Relaxed structures: CsAuCdSe2

One point defect at a time was put into CsAuCdSe2: Se vacancy; Au-on-Cd antisite; Cs vacancy. The perfect cell has 30 atoms. Its lattice was held, and the atoms relaxed.

CsAuCdSe2 (C2/m), relaxed in r2SCAN:
{"group": "C2/m", "cell": {"a": 6.779, "b": 14.409, "c": 6.44, "beta": 90.0}, "sites": [["Au", "4f", 0.25, 0.25, 0.5], ["Cd", "4g", 0, 0.25, 0], ["Cs", "4i", 0.2499, 0.5, 0.2724], ["Se", "8j", 0.2499, 0.1394, 0.2141]]}

CsAuCdSe2 (C2/m), relaxed in PBEsol:
{"group": "C2/m", "cell": {"a": 6.629, "b": 14.03, "c": 6.421, "beta": 90.0}, "sites": [["Au", "4f", 0.25, 0.25, 0.5], ["Cd", "4g", 0, 0.2501, 0], ["Cs", "4i", 0.2499, 0.5, 0.2695], ["Se", "8j", 0.2499, 0.1365, 0.2157]]}

CsAuCdSe2 (C2/m), relaxed in r2SCAN+D4:
{"group": "C2/m", "cell": {"a": 6.704, "b": 14.328, "c": 6.394, "beta": 90.0}, "sites": [["Au", "4f", 0.25, 0.25, 0.5], ["Cd", "4g", 0, 0.25, 0], ["Cs", "4i", 0.25, 0.5, 0.2732], ["Se", "8j", 0.2499, 0.1376, 0.2146]]}

A neutral Se vacancy in CsAuCdSe2 (C2/m), 30-atom cell, relaxed in r2SCAN:
29
Lattice="-6.7788 0 6.44 3.3894 -7.2043 6.44 3.3894 7.2043 6.44" pbc="T T T"
Au -3.179 0.034 3.122
Au 0.024 -0.057 3.227
Se -0.003 1.553 5.072
Cd -5.325 -0.053 6.101
Cd -1.782 0.004 6.411
Cd 1.685 -0.028 6.469
Se 0.299 -5.609 7.682
Se -3.675 1.479 7.653
Se -0.072 -1.57 7.818
Se 3.39 1.55 7.86
Se 3.408 5.519 7.85
Cs -3.439 -3.584 8.142
Cs 3.436 -3.563 8.235
Cs 0.012 3.619 8.179
Au -3.56 -0.044 9.572
Au -0.015 0.023 9.658
Au 3.411 -0.027 9.72
Cs -3.389 3.502 11.12
Cs 3.287 3.653 11.1
Cs 0.108 -3.517 11.152
Se 0.008 5.615 11.378
Se -3.354 -1.569 11.484
Se 3.332 -1.644 11.541
Se 0.039 1.581 11.525
Cd 5.285 -0.027 12.645
Cd -1.655 -0.004 12.922
Cd 1.787 0.05 12.975
Se 0.053 -1.301 14.505
Au -0.114 -0.018 16.751

A neutral Se vacancy in CsAuCdSe2 (C2/m), 30-atom cell, relaxed in PBEsol:
29
Lattice="-6.6289 0 6.4209 3.3145 -7.0149 6.4209 3.3145 7.0149 6.4209" pbc="T T T"
Au -3.046 0.042 3.124
Au 0.031 -0.053 3.205
Se 0.005 1.544 5.048
Cd -5.23 -0.058 6.015
Cd -1.744 0.001 6.394
Cd 1.656 -0.017 6.469
Se -3.631 1.458 7.599
Se 0.297 -5.4 7.689
Se -0.066 -1.559 7.813
Se 3.33 5.335 7.821
Se 3.341 1.539 7.864
Cs -3.356 -3.474 8.093
Cs 0.016 3.523 8.143
Cs 3.369 -3.435 8.2
Au -3.545 -0.041 9.52
Au 0.03 0.029 9.637
Au 3.374 -0.027 9.721
Cs 0.086 -3.428 11.139
Cs -3.317 3.393 11.112
Cs 3.251 3.571 11.085
Se 0.017 5.42 11.325
Se -3.287 -1.543 11.427
Se 3.243 -1.649 11.522
Se 0.063 1.583 11.491
Cd 5.149 -0.012 12.638
Cd -1.607 -0.005 12.862
Cd 1.756 0.055 12.966
Se 0.045 -1.311 14.47
Au -0.232 -0.055 16.672

A neutral Se vacancy in CsAuCdSe2 (C2/m), 30-atom cell, relaxed in r2SCAN+D4:
29
Lattice="-6.7043 0 6.3942 3.3521 -7.1639 6.3942 3.3521 7.1639 6.3942" pbc="T T T"
Au -3.164 0.033 3.115
Au 0.02 -0.05 3.204
Se -0.003 1.57 5.037
Cd -5.258 -0.03 6.063
Cd -1.757 -0.004 6.372
Cd 1.67 -0.03 6.418
Se 0.274 -5.552 7.645
Se -3.618 1.503 7.613
Se -0.061 -1.596 7.762
Se 3.355 1.568 7.798
Se 3.369 5.48 7.791
Cs -3.381 -3.603 8.108
Cs -0.009 3.594 8.125
Cs 3.398 -3.542 8.173
Au -3.508 -0.05 9.506
Au -0.013 0.017 9.582
Au 3.38 -0.019 9.648
Cs -3.353 3.499 11.035
Cs 3.271 3.626 11.011
Cs 0.09 -3.511 11.068
Se 0.003 5.556 11.308
Se -3.316 -1.601 11.396
Se 0.035 1.596 11.429
Se 3.3 -1.653 11.452
Cd 5.219 -0.005 12.563
Cd -1.64 -0.008 12.817
Cd 1.763 0.046 12.872
Se 0.049 -1.315 14.403
Au -0.114 0.016 16.621

A neutral Au-on-Cd antisite in CsAuCdSe2 (C2/m), 30-atom cell, relaxed in r2SCAN:
{"group": "C2", "cell": {"a": 14.555, "b": 14.409, "c": 9.35, "beta": 105.77}, "sites": [["Au", "2b", 0, 0.918, 0.5], ["Au", "4c", 0.0786, 0.9222, 0.1745], ["Au", "4c", 0.0818, 0.4158, 0.1626], ["Au", "4c", 0.2447, 0.9121, 0.5076], ["Cd", "2b", 0, 0.4141, 0.5], ["Cd", "4c", 0.1666, 0.9173, 0.8379], ["Cd", "4c", 0.1681, 0.4164, 0.8293], ["Cs", "4c", 0.0096, 0.6668, 0.2454], ["Cs", "4c", 0.1616, 0.1678, 0.0893], ["Cs", "4c", 0.1736, 0.1658, 0.5714], ["Se", "4c", 0.013, 0.3055, 0.74], ["Se", "4c", 0.0181, 0.0313, 0.7316], ["Se", "4c", 0.148, 0.8041, 0.6042], ["Se", "4c", 0.1575, 0.5218, 0.5867], ["Se", "4c", 0.1741, 0.8107, 0.0796], ["Se", "4c", 0.1768, 0.5264, 0.0664]]}

A neutral Au-on-Cd antisite in CsAuCdSe2 (C2/m), 30-atom cell, relaxed in PBEsol:
{"group": "C2", "cell": {"a": 14.452, "b": 14.03, "c": 9.229, "beta": 106.78}, "sites": [["Au", "2b", 0, 0.918, 0.5], ["Au", "4c", 0.077, 0.923, 0.1722], ["Au", "4c", 0.0811, 0.4157, 0.1615], ["Au", "4c", 0.2433, 0.9115, 0.5062], ["Cd", "2b", 0, 0.4145, 0.5], ["Cd", "4c", 0.1668, 0.917, 0.836], ["Cd", "4c", 0.1687, 0.4164, 0.8296], ["Cs", "4c", 0.0086, 0.6672, 0.2456], ["Cs", "4c", 0.1627, 0.1675, 0.0885], ["Cs", "4c", 0.173, 0.1659, 0.5731], ["Se", "4c", 0.0131, 0.3028, 0.7408], ["Se", "4c", 0.0179, 0.0348, 0.7311], ["Se", "4c", 0.1476, 0.8002, 0.6022], ["Se", "4c", 0.1587, 0.5241, 0.5859], ["Se", "4c", 0.1725, 0.8085, 0.0789], ["Se", "4c", 0.1764, 0.5291, 0.0674]]}

A neutral Au-on-Cd antisite in CsAuCdSe2 (C2/m), 30-atom cell, relaxed in r2SCAN+D4:
{"group": "C2", "cell": {"a": 14.439, "b": 14.328, "c": 9.265, "beta": 105.98}, "sites": [["Au", "2b", 0, 0.9183, 0.5], ["Au", "4c", 0.0784, 0.9221, 0.1729], ["Au", "4c", 0.0821, 0.4159, 0.1634], ["Au", "4c", 0.2445, 0.9122, 0.5061], ["Cd", "2b", 0, 0.4143, 0.5], ["Cd", "4c", 0.1661, 0.9172, 0.8361], ["Cd", "4c", 0.1682, 0.4163, 0.8305], ["Cs", "4c", 0.0094, 0.6665, 0.2448], ["Cs", "4c", 0.1614, 0.1677, 0.0901], ["Cs", "4c", 0.1742, 0.1661, 0.572], ["Se", "4c", 0.013, 0.3038, 0.7403], ["Se", "4c", 0.0173, 0.0333, 0.732], ["Se", "4c", 0.1483, 0.802, 0.6026], ["Se", "4c", 0.1577, 0.5236, 0.5876], ["Se", "4c", 0.1738, 0.8087, 0.0783], ["Se", "4c", 0.1773, 0.5282, 0.0679]]}

A neutral Cs vacancy in CsAuCdSe2 (C2/m), 30-atom cell, relaxed in r2SCAN:
29
Lattice="-6.7788 0 6.44 3.3894 -7.2043 6.44 3.3894 7.2043 6.44" pbc="T T T"
Au -0.072 0 3.225
Se -0.041 1.596 5.057
Cd 1.691 0.024 6.406
Cd -5.063 -0.091 6.512
Cd -1.71 -0.043 6.463
Se 0.041 -5.635 7.796
Se 0.041 -1.569 7.796
Se -3.393 1.591 7.816
Se 3.335 1.605 7.839
Se 3.335 5.599 7.839
Cs 3.401 -3.602 8.204
Cs -0.024 3.602 8.18
Au 0.026 0.02 9.644
Au 0.026 7.185 9.644
Au -3.348 0.02 9.67
Au 3.318 0 9.665
Cs -0.244 -3.602 10.973
Cs 3.552 3.602 11.079
Cs -3.29 3.602 11.194
Se -3.34 -5.676 11.535
Se 3.348 -1.596 11.497
Se -3.34 -1.529 11.535
Se 0.008 1.598 11.494
Se 0.008 5.607 11.494
Cd 5.081 -0.024 12.846
Cd 1.68 0.043 12.903
Cd -1.674 0.091 12.952
Se -0.004 -1.591 14.256
Au 0.041 -0.02 16.11

A neutral Cs vacancy in CsAuCdSe2 (C2/m), 30-atom cell, relaxed in PBEsol:
29
Lattice="-6.6289 0 6.4209 3.3145 -7.0149 6.4209 3.3145 7.0149 6.4209" pbc="T T T"
Au -0.092 0 3.213
Se -0.044 1.595 5.034
Cd 1.654 0.021 6.388
Cd -4.948 -0.092 6.489
Cd -1.673 -0.038 6.452
Se 0.038 -5.442 7.783
Se 0.038 -1.573 7.783
Se -3.322 1.598 7.8
Se 3.263 1.605 7.824
Se 3.263 5.41 7.824
Cs 3.325 -3.507 8.149
Cs -0.027 3.507 8.137
Au -3.266 0.027 9.636
Au 0.039 0.021 9.613
Au 3.223 0 9.634
Au 0.039 6.994 9.613
Cs -0.202 -3.507 10.968
Cs 3.453 3.507 11.074
Cs -3.24 3.507 11.18
Se 0.016 1.598 11.45
Se 0.016 5.417 11.45
Se -3.261 -5.491 11.484
Se 3.27 -1.595 11.454
Se -3.261 -1.524 11.484
Cd 4.968 -0.021 12.809
Cd 1.641 0.038 12.873
Cd -1.634 0.092 12.91
Se -0.008 -1.598 14.221
Au 0.049 -0.027 16.057

A neutral Cs vacancy in CsAuCdSe2 (C2/m), 30-atom cell, relaxed in r2SCAN+D4:
29
Lattice="-6.7043 0 6.3942 3.3521 -7.1639 6.3942 3.3521 7.1639 6.3942" pbc="T T T"
Au -0.065 0 3.202
Se -0.04 1.613 5.019
Cd -1.691 -0.04 6.422
Cd 1.674 0.019 6.361
Cd -5.009 -0.089 6.456
Se 0.039 -5.579 7.751
Se 0.039 -1.584 7.751
Se -3.361 1.613 7.76
Se 3.302 1.62 7.785
Se 3.302 5.544 7.785
Cs 3.359 -3.582 8.141
Cs -0.023 3.582 8.129
Au -3.318 0.017 9.592
Au 0.028 0.025 9.582
Au 3.287 0 9.596
Au 0.028 7.139 9.582
Cs -0.211 -3.582 10.907
Cs 3.496 3.582 11.008
Cs -3.272 3.582 11.105
Se -3.304 -5.614 11.439
Se 3.312 -1.613 11.413
Se -3.304 -1.55 11.439
Se 0.013 1.621 11.416
Se 0.013 5.543 11.416
Cd 1.661 0.04 12.817
Cd 5.026 -0.019 12.755
Cd -1.657 0.089 12.85
Se -0.009 -1.613 14.154
Au 0.034 -0.017 15.986
